Relaxed structures: R-3m RbHoO2(0001) on P63/mmc InSe(0001)

4 cells of RbHoO2(0001) on 3 of InSe(0001), with [11-20] along [1-100]; the film is strained by +1.2% and +1.2% in the plane and −0.7% along its normal. The learned potential PET-MAD placed the film on the substrate, for up to three pairs of terminations. DFT then relaxed up to 6 Å on each side of the interface, with the rest of the substrate held and the rest of the film rigid, and the same atoms of each slab alone.

The interface (12 Ho, 18 In, 24 O, 12 Rb and 18 Se atoms), relaxed in r2SCAN+rVV10:
84
Lattice="0 6.9726 0 -6.0385 -3.4863 0 0 0 57.6" pbc="T T F"
Se -6.032 -1.156 6.672
Se -2.006 -1.156 6.672
Se -4.019 2.33 6.672
In -4.02 -2.317 7.941
In -6.033 1.17 7.941
In -2.007 1.17 7.941
In -4.026 -2.324 10.739
In -2.013 1.162 10.739
In 0 4.648 10.739
Se -2.013 -1.162 12.007
Se -4.026 2.324 12.007
Se 0 2.324 12.007
Se -4.026 -2.324 15.136
Se -2.013 1.162 15.136
Se 0 4.648 15.136
In -2.013 -1.162 16.403
In -4.026 2.324 16.403
In 0 2.324 16.403
In -2.013 -1.162 19.194
In -4.026 2.324 19.194
In 0 2.324 19.194
Se -4.026 -2.324 20.462
Se -2.013 1.162 20.462
Se 0 4.648 20.462
Se -2.013 -1.162 23.591
Se -4.026 2.324 23.591
Se 0 2.324 23.591
In -4.026 -2.321 24.836
In -2.009 1.161 24.846
In -0.004 4.646 24.846
In -4.023 -2.29 27.624
In -1.982 1.144 27.645
In -0.028 4.628 27.644
Se -4.025 2.328 28.864
Se -6.026 -1.168 28.96
Se -2.018 5.806 28.961
Rb -3.967 0.549 32.058
Rb -3.963 4.057 32.061
O -2.901 -1.181 33.92
O -2.903 2.305 33.915
O -5.786 -2.923 34.027
O -5.786 0.561 34.026
Ho -1.802 0.563 34.974
Ho -1.802 4.049 34.975
Ho -4.848 -1.181 35.117
Ho -4.848 2.305 35.113
O -3.801 0.563 36.216
O -0.853 2.306 36.159
O -3.801 4.048 36.216
O -0.852 5.792 36.158
Rb -5.846 -2.924 38.263
Rb -2.827 -1.181 38.263
Rb -5.846 0.562 38.263
Rb -2.827 2.306 38.263
O -4.84 -1.181 40.355
O -1.82 0.562 40.355
O -4.84 2.306 40.355
O -1.82 4.049 40.355
Ho -3.833 0.562 41.479
Ho -0.814 2.306 41.479
Ho -3.833 4.049 41.479
Ho -0.814 5.792 41.479
O -5.846 -2.924 42.602
O -2.827 -1.181 42.602
O -5.846 0.562 42.602
O -2.827 2.305 42.602
Rb -4.84 -1.181 44.695
Rb -1.821 0.562 44.695
Rb -4.84 2.306 44.695
Rb -1.821 4.049 44.695
O -3.867 0.559 46.74
O -3.867 4.046 46.74
O -0.78 2.303 46.791
O -0.78 5.789 46.791
Ho -2.816 -1.184 47.856
Ho -2.816 2.303 47.856
Ho -5.864 -2.927 47.997
Ho -5.864 0.559 47.997
O -1.876 0.56 48.979
O -1.876 4.046 48.979
O -4.769 -1.183 49.088
O -4.769 2.304 49.088
Rb -3.701 0.561 50.919
Rb -3.701 4.048 50.919

The strained slab of R-3m RbHoO2(0001) alone (12 Ho, 24 O and 12 Rb atoms), relaxed in r2SCAN+rVV10:
48
Lattice="0 6.9726 0 -6.0385 -3.4863 0 0 0 32" pbc="T T F"
Rb -3.964 0.564 6.649
Rb -3.969 4.05 6.649
O -2.905 -1.178 8.404
O -2.905 2.308 8.404
O -5.786 -2.921 8.524
O -5.785 0.565 8.523
Ho -1.797 0.565 9.499
Ho -1.797 4.051 9.498
Ho -4.851 -1.178 9.643
Ho -4.851 2.308 9.643
O -3.797 0.565 10.722
O -0.853 2.308 10.665
O -3.797 4.051 10.722
O -0.853 5.795 10.665
Rb -5.843 -2.92 12.785
Rb -2.824 -1.177 12.785
Rb -5.843 0.566 12.785
Rb -2.824 2.309 12.785
O -4.836 -1.177 14.878
O -1.817 0.566 14.878
O -4.836 2.309 14.878
O -1.817 4.052 14.878
Ho -3.83 0.566 16.002
Ho -0.81 2.309 16.002
Ho -3.83 4.052 16.002
Ho -0.81 5.795 16.002
O -5.843 -2.921 17.125
O -2.823 -1.177 17.125
O -5.843 0.566 17.125
O -2.823 2.309 17.125
Rb -4.836 -1.177 19.218
Rb -1.817 0.566 19.218
Rb -4.836 2.309 19.218
Rb -1.817 4.052 19.218
O -3.864 0.563 21.263
O -0.776 2.307 21.314
O -3.864 4.049 21.263
O -0.776 5.793 21.314
Ho -2.812 -1.18 22.378
Ho -2.812 2.306 22.378
Ho -5.86 -2.924 22.52
Ho -5.86 0.563 22.52
O -1.873 0.563 23.502
O -1.873 4.05 23.502
O -4.766 -1.179 23.611
O -4.766 2.307 23.611
Rb -3.697 0.565 25.442
Rb -3.697 4.051 25.442
